Relaxed crystal structures

Rb2AgO(NO3) (Pmm2), relaxed in r2SCAN:
{"group": "Pmm2", "cell": {"a": 4.038, "b": 6.216, "c": 6.114}, "sites": [["O", "1a", 0, 0, 0], ["Ag", "1c", 0.5, 0, -0.0282], ["Rb", "1b", 0, 0.5, 0.0284], ["Rb", "1a", 0, 0, 0.4923], ["N", "1d", 0.5, 0.5, 0.484], ["O", "1d", 0.5, 0.5, 0.6876], ["O", "2h", 0.5, 0.3259, 0.3788]]}

Rb2AgO(NO3) (P21), relaxed in r2SCAN:
{"group": "P2_1", "cell": {"a": 6.254, "b": 7.694, "c": 6.257, "beta": 94.06}, "sites": [["Ag", "2a", -0.0019, 0, 0.9978], ["O", "2a", 0.082, 0.2495, 0.0812], ["Rb", "2a", 0.5215, 0.2688, 0.0224], ["Rb", "2a", 0.0383, 0.2151, 0.5196], ["N", "2a", 0.4863, -0.0088, 0.4721], ["O", "2a", 0.4845, 0.0527, 0.6572], ["O", "2a", 0.6522, 0.0027, 0.3699], ["O", "2a", 0.3224, 0.92, 0.3863]]}

Cs2AgO(NO3) (P1), no spin, relaxed in r2SCAN:
{"group": "P1", "cell": {"a": 6.714, "b": 7.716, "c": 6.66, "alpha": 90.57, "beta": 90.86, "gamma": 90.25}, "sites": [["Ag", "1a", 0, 0, 0], ["Ag", "1a", 0.0027, 0.4999, 0.0046], ["O", "1a", 0.0691, 0.2508, 0.0801], ["O", "1a", 0.934, 0.7488, 0.9247], ["Cs", "1a", 0.4954, 0.2435, 0.0258], ["Cs", "1a", 0.5091, 0.7425, 0.9799], ["Cs", "1a", 0.0246, 0.2239, 0.5087], ["Cs", "1a", 0.981, 0.7246, 0.4972], ["N", "1a", 0.4798, 0.9863, 0.4622], ["O", "1a", 0.4491, 0.0142, 0.6446], ["O", "1a", 0.6524, -0.0047, 0.3934], ["O", "1a", 0.3363, 0.9513, 0.3455], ["N", "1a", 0.5212, 0.4882, 0.5422], ["O", "1a", 0.5478, 0.5299, 0.3634], ["O", "1a", 0.3504, 0.4938, 0.6163], ["O", "1a", 0.6662, 0.443, 0.6501]]}

Cs2AgO(NO3) (Pca21), relaxed in r2SCAN:
{"group": "Pca2_1", "cell": {"a": 9.673, "b": 8.964, "c": 7.802}, "sites": [["Cs", "4a", 0.0265, 0.0151, 0], ["Cs", "4a", 0.0291, 0.4766, 0.4408], ["Ag", "4a", 0.248, 0.7458, 0.7102], ["N", "4a", 0.238, 0.2463, 0.7214], ["O", "4a", 0.1084, 0.254, 0.726], ["O", "4a", 0.188, 0.7459, 0.9606], ["O", "4a", 0.1947, 0.335, 0.1295], ["O", "4a", 0.2004, 0.1495, 0.3084]]}

Rb2AgO(NO3) (Pca21), relaxed in r2SCAN:
{"group": "Pca2_1", "cell": {"a": 9.2, "b": 8.374, "c": 7.77}, "sites": [["Rb", "4a", 0.0271, 0.0196, 0], ["Rb", "4a", 0.0367, 0.477, 0.4478], ["Ag", "4a", 0.2466, 0.7461, 0.7129], ["N", "4a", 0.2419, 0.2448, 0.7249], ["O", "4a", 0.1056, 0.2547, 0.7277], ["O", "4a", 0.1877, 0.7425, 0.9637], ["O", "4a", 0.1857, 0.3359, 0.1299], ["O", "4a", 0.1951, 0.1432, 0.3168]]}

K2AgO(NO3) (Pca21), relaxed in r2SCAN:
{"group": "Pca2_1", "cell": {"a": 8.844, "b": 7.912, "c": 7.729}, "sites": [["K", "4a", 0.0322, 0.0189, 0], ["K", "4a", 0.0408, 0.4748, 0.4575], ["Ag", "4a", 0.2451, 0.7424, 0.7159], ["N", "4a", 0.2445, 0.2433, 0.7303], ["O", "4a", 0.1028, 0.2555, 0.7362], ["O", "4a", 0.1835, 0.7378, 0.9671], ["O", "4a", 0.1814, 0.3363, 0.1301], ["O", "4a", 0.1892, 0.1372, 0.3236]]}

Rb3AgO(NO3)F (P-6), relaxed in r2SCAN:
{"group": "P-6", "cell": {"a": 7.774, "c": 3.964}, "sites": [["O", "1a", 0, 0, 0], ["Ag", "1b", 0, 0, 0.5], ["N", "1d", "1/3", "2/3", 0.5], ["F", "1f", "2/3", "1/3", 0.5], ["Rb", "3j", 0.3896, 0.3317, 0], ["O", "3k", 0.5057, 0.6907, 0.5]]}

Rb3AgO(NO3)F (P-62m), no spin, relaxed in r2SCAN:
{"group": "P-62m", "cell": {"a": 13.141, "c": 3.953}, "sites": [["Rb", "3f", 0.1628, 0, 0], ["Rb", "6j", 0.1827, 0.6849, 0], ["Ag", "3g", 0.7499, 0, 0.5], ["N", "3g", 0.3942, 0, 0.5], ["O", "3f", 0.7375, 0, 0], ["O", "3g", 0.4901, 0, 0.5], ["O", "6k", 0.0953, 0.3939, 0.5], ["F", "1b", 0, 0, 0.5], ["F", "2d", "1/3", "2/3", 0.5]]}

CsRb2AgO(NO3)F (P321), no spin, relaxed in r2SCAN:
{"group": "P321", "cell": {"a": 13.431, "c": 3.971}, "sites": [["Cs", "3e", 0.168, 0, 0], ["Rb", "6g", 0.1803, 0.677, -0.0342], ["Ag", "3f", 0.7424, 0, 0.5], ["N", "3f", 0.4093, 0, 0.5], ["O", "3e", 0.7266, 0, 0], ["O", "3f", 0.5032, 0, 0.5], ["O", "6g", 0.085, 0.4055, 0.614], ["F", "1b", 0, 0, 0.5], ["F", "2d", "1/3", "2/3", 0.4524]]}

Cs2KAgO(NO3)F (P3), no spin, relaxed in r2SCAN:
{"group": "P3", "cell": {"a": 13.362, "c": 4.002}, "sites": [["K", "3d", 0.1518, 0.0019, 0], ["Cs", "3d", 0.1636, 0.664, -0.0092], ["Cs", "3d", 0.7134, 0.1936, 0.9877], ["Ag", "3d", 0.7568, -0.0117, 0.4898], ["N", "3d", 0.3828, 0.0034, 0.415], ["O", "3d", 0.7631, 0.0022, -0.0105], ["O", "3d", 0.4825, 0.0255, 0.4997], ["O", "3d", 0.3443, 0.0671, 0.5133], ["O", "3d", 0.3222, 0.9189, 0.2302], ["F", "1a", 0, 0, 0.4929], ["F", "1b", "1/3", "2/3", 0.4961], ["F", "1c", "2/3", "1/3", 0.4855]]}

RbKAgO(NO3) (Pca21), relaxed in r2SCAN:
{"group": "Pca2_1", "cell": {"a": 9.083, "b": 8.161, "c": 7.718}, "sites": [["K", "4a", 0.0335, 0.0143, 0], ["Rb", "4a", 0.0418, 0.4777, 0.4539], ["Ag", "4a", 0.2454, 0.7501, 0.7172], ["N", "4a", 0.2446, 0.2294, 0.7285], ["O", "4a", 0.1065, 0.2385, 0.7341], ["O", "4a", 0.1836, 0.7444, 0.9687], ["O", "4a", 0.1842, 0.3222, 0.1297], ["O", "4a", 0.1895, 0.1266, 0.3206]]}

RbKAgO(NO3) (Pca21), no spin, relaxed in r2SCAN:
{"group": "Pca2_1", "cell": {"a": 8.992, "b": 8.148, "c": 7.754}, "sites": [["Rb", "4a", 0.0254, 0.0237, 0], ["K", "4a", 0.0347, 0.4732, 0.4503], ["Ag", "4a", 0.2468, 0.7377, 0.7104], ["N", "4a", 0.242, 0.2594, 0.7264], ["O", "4a", 0.1028, 0.2726, 0.7306], ["O", "4a", 0.1855, 0.7366, 0.9608], ["O", "4a", 0.1832, 0.3506, 0.1297], ["O", "4a", 0.1946, 0.1543, 0.3188]]}

RbKAgO(NO3) (P4), relaxed in r2SCAN:
{"group": "P4", "cell": {"a": 12.908, "c": 3.652}, "sites": [["Ag", "4d", 0.1412, 0.0639, 0], ["O", "4d", 0.2126, 0.9184, -0.0002], ["K", "4d", 0.3377, -0.0051, 0.5018], ["Rb", "4d", 0.2461, 0.2796, 0.4976], ["N", "4d", 0.4755, 0.1901, 0.085], ["O", "4d", 0.387, 0.158, -0.0115], ["O", "4d", 0.484, 0.2706, 0.2672], ["O", "4d", 0.5546, 0.1384, 0.9976]]}

RbKAgO(NO3) (P-1), relaxed in r2SCAN:
{"group": "P-1", "cell": {"a": 12.912, "b": 12.895, "c": 3.653, "alpha": 90.13, "beta": 90.25, "gamma": 89.64}, "sites": [["Ag", "2i", 0.141, 0.0634, 0.004], ["Ag", "2i", 0.9357, 0.1416, 0.0024], ["O", "2i", 0.2128, 0.9174, 0.0024], ["O", "2i", 0.0811, 0.2124, 0.0055], ["K", "2i", 0.3374, -0.0062, 0.5048], ["K", "2i", 0.0046, 0.3378, 0.5056], ["Rb", "2i", 0.2456, 0.2787, 0.5042], ["Rb", "2i", 0.7197, 0.2475, 0.4947], ["N", "2i", 0.4749, 0.1905, 0.0827], ["O", "2i", 0.3866, 0.1568, 0.9911], ["O", "2i", 0.4826, 0.2711, 0.2655], ["O", "2i", 0.5545, 0.1401, 0.9898], ["N", "2i", 0.8095, 0.4768, 0.0778], ["O", "2i", 0.8414, 0.3873, 0.9872], ["O", "2i", 0.7291, 0.4871, 0.2575], ["O", "2i", 0.8617, 0.5549, 0.9872]]}

RbKAgO(NO3) (P2), relaxed in r2SCAN:
{"group": "P2", "cell": {"a": 12.874, "b": 3.648, "c": 12.767, "beta": 90.55}, "sites": [["Ag", "2e", 0.0676, 0.003, 0.1418], ["Ag", "2e", 0.1401, 0, 0.934], ["O", "2e", 0.923, 0.0019, 0.2157], ["O", "2e", 0.2157, -0.0001, 0.0802], ["K", "2e", 1.0045, 0.5074, 0.3421], ["K", "2e", 0.7739, 0.4932, 0.2821], ["Rb", "2e", 0.3513, 0.4954, 0.9919], ["Rb", "2e", 0.286, 0.5112, 0.2443], ["N", "2e", 0.1911, 0.0967, 0.4785], ["O", "2e", 0.1685, 0.998, 0.3859], ["O", "2e", 0.2686, 0.2869, 0.4962], ["O", "2e", 0.1318, 1.0027, 0.5521], ["N", "2e", 0.465, 0.0585, 0.7927], ["O", "2e", 0.3694, 0.9853, 0.8018], ["O", "2e", 0.4973, 0.2291, 0.7164], ["O", "2e", 0.5265, 0.9583, 0.8654]]}
